Relaxed surfaces of RhCu2SiTe4 (I-42m)

Miller indices refer to the conventional cell with roughly a = 6.0 Å, c = 11.9 Å. A slab's termination, or an adsorbate's site, needn't be the most stable one. Unless it was free, the lattice is the bulk crystal's, which may come from another functional.

A (001) slab (8 Cu, 4 Rh, 4 Si and 16 Te atoms), relaxed in RPBE:
32
Lattice="6.1162 0 0 0 12.2173 0 0 0 26.0951" pbc="T T F"
Te 1.447 4.91 8.501
Te 1.447 11.019 8.501
Te 4.352 1.615 8.725
Te 4.352 7.724 8.725
Cu 0.5 2.608 9.182
Cu 0.5 8.716 9.182
Si 6.04 0.152 10.07
Rh 2.856 3.257 10.071
Si 6.04 6.261 10.07
Rh 2.856 9.366 10.071
Te 4.583 4.567 11.543
Te 4.583 10.675 11.543
Te 1.573 1.593 11.636
Te 1.573 7.701 11.636
Cu 3.115 6.084 13.045
Cu 3.115 12.193 13.045
Cu 0.057 3.169 13.05
Cu 0.057 9.277 13.05
Te 4.631 1.551 14.459
Te 4.631 7.66 14.459
Te 1.525 4.686 14.552
Te 1.525 10.795 14.552
Si 2.982 2.992 16.025
Rh 5.914 5.996 16.024
Si 2.982 9.101 16.025
Rh 5.914 12.104 16.024
Cu 3.558 0.537 16.913
Cu 3.558 6.645 16.913
Te 1.293 1.529 17.371
Te 1.293 7.638 17.371
Te 4.505 4.343 17.594
Te 4.505 10.452 17.594

A (001) slab with H added as an adsorbate (8 Cu, 1 H, 4 Rh, 4 Si and 16 Te atoms), relaxed in RPBE with the first 22 atoms held:
33
Lattice="6.1162 0 0 0 12.2173 0 0 0 26.0951" pbc="T T F"
Te 1.447 4.91 7.251
Te 1.447 11.019 7.251
Te 4.352 1.615 7.475
Te 4.352 7.724 7.475
Cu 0.5 2.608 7.932
Cu 0.5 8.716 7.932
Si 6.04 0.152 8.82
Rh 2.856 3.257 8.821
Si 6.04 6.261 8.82
Rh 2.856 9.366 8.821
Te 4.583 4.567 10.293
Te 4.583 10.675 10.293
Te 1.573 1.593 10.386
Te 1.573 7.701 10.386
Cu 0.057 3.169 11.8
Cu 3.115 6.084 11.795
Cu 0.057 9.277 11.8
Cu 3.115 12.193 11.795
Te 4.631 1.551 13.209
Te 4.631 7.66 13.209
Te 1.525 4.686 13.302
Te 1.525 10.795 13.302
Si 2.983 2.99 14.746
Si 3.044 9.144 14.729
Rh 5.926 12.118 14.762
Rh 5.934 6.149 15.012
Cu 3.574 0.516 15.678
Cu 3.493 6.418 16.049
Te 1.321 1.518 16.11
H 5.093 7.065 16.058
Te 1.462 7.815 16.256
Te 4.564 10.46 16.335
Te 4.571 4.153 16.361

A (001) slab with H added as an adsorbate (8 Cu, 1 H, 4 Rh, 4 Si and 16 Te atoms), relaxed in RPBE with the first 22 atoms held:
33
Lattice="6.1162 0 0 0 12.2173 0 0 0 26.0951" pbc="T T F"
Te 1.447 4.91 7.251
Te 1.447 11.019 7.251
Te 4.352 1.615 7.475
Te 4.352 7.724 7.475
Cu 0.5 2.608 7.932
Cu 0.5 8.716 7.932
Si 6.04 0.152 8.82
Rh 2.856 3.257 8.821
Si 6.04 6.261 8.82
Rh 2.856 9.366 8.821
Te 4.583 4.567 10.293
Te 4.583 10.675 10.293
Te 1.573 1.593 10.386
Te 1.573 7.701 10.386
Cu 0.057 3.169 11.8
Cu 3.115 6.084 11.795
Cu 0.057 9.277 11.8
Cu 3.115 12.193 11.795
Te 4.631 1.551 13.209
Te 4.631 7.66 13.209
Te 1.525 4.686 13.302
Te 1.525 10.795 13.302
Si 2.978 3.019 14.749
Si 3.026 9.127 14.764
Rh 5.941 12.119 14.771
Rh 6.074 5.959 15.023
Cu 3.594 0.552 15.696
Cu 3.714 6.758 15.776
H 0.823 5.135 16.023
Te 1.325 1.553 16.114
Te 1.44 7.762 16.253
Te 4.576 10.461 16.325
Te 4.453 4.35 16.385

A (114) slab (20 Cu, 10 Rh, 10 Si and 40 Te atoms), relaxed in r2SCAN with the first 24 atoms held:
80
Lattice="11.1426 0 0 4.6954 15.5777 0 0 0 26.3353" pbc="T T F"
Cu 7.336 0.83 11.94
Cu 4.112 8.619 11.94
Te 9.687 1.804 11.985
Cu 5.743 4.711 11.957
Te 8.097 5.689 11.956
Te 6.463 9.593 11.985
Cu 13.662 12.5 11.957
Te 4.874 13.478 11.956
Si 3.38 1.496 13.149
Te 5.776 2.455 13.134
Te 4.194 6.365 13.116
Si 11.299 9.285 13.149
Te 13.695 10.244 13.134
Te 12.113 14.154 13.116
Rh 1.778 5.422 13.164
Rh 9.697 13.211 13.164
Te 1.772 3.12 14.349
Cu 8.93 6.051 14.334
Te 9.692 10.909 14.349
Cu 5.707 13.84 14.334
Cu 10.56 2.143 14.35
Te 11.281 7.025 14.378
Cu 7.337 9.932 14.35
Te 8.057 14.813 14.378
Te 7.655 7.749 7.815
Te 15.574 15.538 7.815
Te 8.9 3.957 8.361
Te 5.676 11.746 8.361
Cu 10.331 2.078 9.112
Cu 7.107 9.867 9.112
Te 6.859 0.646 9.411
Te 5.228 4.514 9.44
Te 3.636 8.435 9.411
Te 13.147 12.303 9.44
Si 5.929 7.077 9.514
Si 13.848 14.866 9.514
Rh 11.001 0.086 10.537
Rh 7.37 3.138 10.472
Rh 7.778 7.875 10.537
Rh 4.146 10.927 10.471
Si 9.761 4.084 10.683
Te 12.24 5.103 10.709
Si 6.537 11.872 10.683
Te 9.016 12.892 10.709
Te 2.702 1.205 10.766
Te 10.621 8.994 10.766
Cu 3.303 3.847 11.137
Cu 12.922 7.559 11.081
Cu 11.222 11.635 11.137
Cu 9.699 15.347 11.08
Te 8.949 3.771 15.488
Te 7.373 7.676 15.533
Te 5.725 11.56 15.488
Te 15.293 15.465 15.533
Rh 6.455 2.971 15.57
Si 4.867 6.71 15.638
Rh 14.374 10.76 15.57
Si 12.786 14.498 15.637
Te 6.426 0.635 16.673
Te 3.201 8.424 16.673
Cu 2.573 3.441 16.756
Cu 12.045 7.236 16.797
Cu 10.491 11.229 16.756
Cu 8.822 15.025 16.796
Te 4.907 4.529 16.945
Te 12.826 12.318 16.945
Cu 8.769 0.505 17.535
Cu 5.545 8.296 17.534
Te 2.557 1.134 17.83
Te 10.475 8.924 17.83
Si 9.806 4.197 17.884
Si 6.582 11.987 17.884
Rh 0.198 0.325 17.955
Te 12.175 5.044 18.029
Rh 8.116 8.113 17.956
Te 8.952 12.834 18.03
Te 8.29 5.832 19.064
Te 5.066 13.622 19.063
Te 9.829 2.035 19.26
Te 6.606 9.825 19.259

A (103) slab (8 Cu, 4 Rh, 4 Si and 16 Te atoms, net moment 1.4 μB), relaxed in r2SCAN with the first 12 atoms held:
32
Lattice="5.9602 0 0 -2.9801 10.7367 0 0 0 26.9159" pbc="T T F"
Te 4.457 1.052 11.244
Cu 2.972 3.083 11.652
Te 4.471 5.107 12.017
Rh 3.018 7.211 12.453
Te -1.489 9.316 12.889
Cu -0.008 0.603 13.254
Te 1.477 2.634 13.662
Si 0.002 4.712 14.076
Te 1.477 6.789 14.49
Cu -0.008 8.82 14.898
Te 4.471 0.107 15.263
Rh 3.018 2.212 15.699
Te 3.988 1.193 7.02
Te -1.531 5.579 7.835
Si 3.855 3.173 8.527
Te -1.602 10.091 8.782
Rh -0.405 1.648 9.023
Cu 3.641 7.63 9.113
Te 1.436 3.414 9.65
Cu -0.034 5.635 9.901
Te 1.467 7.606 10.434
Si -0.057 9.725 10.746
Te 4.63 4.154 16.172
Cu 3.098 6.112 16.513
Cu 1.476 4.101 16.736
Rh 1.393 8.199 16.945
Te -1.361 8.179 17.021
Si 3.051 10.241 17.299
Cu 3.72 0.712 17.751
Te 1.43 1.735 17.841
Te 1.339 6.006 18.388
Te 1.607 9.641 19.234
